Relaxed point defects in Ba2Al3O6 (I-43m)

Each is one defect in a periodic cell, named by the atoms that it adds and removes. Nearby atoms may have rearranged, and its site needn't be the most stable one. Unless it was free, the lattice is the bulk crystal's, which may come from another functional.

One Ba vacancy (Al24Ba15O48, net moment 1.8 μB), relaxed in r2SCAN:
87
Lattice="9.5756 9.5756 0 0 -9.5756 9.5756 9.5756 0 -9.5756" pbc="T T T"
Ba 17.17 7.595 -7.623
O 8.063 -1.512 -4.986
Al 9.568 -2.397 -4.803
Al 7.179 -0.008 -4.803
Al 11.964 0.013 -4.811
O 11.066 1.49 -4.827
Al 9.589 2.389 -4.811
O 11.036 -1.481 -4.604
O 8.095 1.461 -4.604
O 9.376 -3.335 -3.335
O 6.241 -0.2 -3.335
O 12.868 0.152 -3.287
O 9.728 3.292 -3.287
Ba 6.775 -2.801 -2.801
Ba 12.325 2.749 -2.829
Al 9.568 -4.803 -2.397
Al 4.772 -0.008 -2.397
Al 14.358 -0.003 -2.401
Al 9.573 4.783 -2.401
Ba 11.566 -1.997 -1.997
Ba 7.579 1.99 -1.997
Ba 17.17 1.953 -1.981
Ba 11.528 7.595 -1.981
O 8.063 -4.986 -1.512
O 11.036 -4.604 -1.481
O 4.589 -1.512 -1.512
O 14.206 -1.483 -1.483
O 4.972 1.461 -1.481
O 14.551 1.492 -1.501
O 8.093 4.63 -1.483
O 11.067 4.975 -1.501
O 6.241 -3.335 -0.2
O 12.889 3.313 -0.18
Al 7.179 -4.803 -0.008
Al 11.964 -4.811 0.013
Al 4.772 -2.397 -0.008
Al 14.358 -2.401 -0.003
Al 4.764 2.389 0.013
Al 14.365 2.389 -0.007
Al 7.175 4.783 -0.003
Al 11.965 4.789 -0.007
O 6.291 -6.304 0.184
O 3.271 -3.285 0.184
O 12.868 -3.287 0.152
O 6.289 3.292 0.152
O 11.066 -4.827 1.49
O 8.095 -4.604 1.461
O 4.972 -1.481 1.461
O 14.551 -1.501 1.492
O 4.748 1.49 1.49
O 14.162 1.462 1.462
O 11.037 4.586 1.462
O 8.075 4.975 1.492
Ba 7.579 -1.997 1.99
Ba 11.567 1.992 1.992
Al 9.589 -4.811 2.389
Al 4.764 0.013 2.389
Al 14.365 -0.007 2.389
Al 9.569 4.789 2.389
Ba 12.325 -2.829 2.749
Ba 6.746 2.749 2.749
Ba 6.766 -6.712 2.864
Ba 2.864 -2.809 2.864
O 6.291 -9.391 3.271
O 0.184 -3.285 3.271
O 9.728 -3.287 3.292
O 12.889 -0.18 3.313
O 6.289 0.152 3.292
O 9.395 3.313 3.313
O 9.237 -6.173 3.402
O 3.402 -0.339 3.402
O 8.093 -1.483 4.63
O 11.037 1.462 4.586
Al 9.573 -2.401 4.783
Al 7.175 -0.003 4.783
Al 11.965 -0.007 4.789
Al 9.569 2.389 4.789
O 11.067 -1.501 4.975
O 8.075 1.492 4.975
O 3.271 -9.391 6.291
O 0.184 -6.304 6.291
O 9.406 -3.3 6.275
O 6.275 -0.169 6.275
Ba 2.864 -6.712 6.766
Ba 6.778 -2.798 6.778
O 3.402 -6.173 9.237
O 6.275 -3.3 9.406
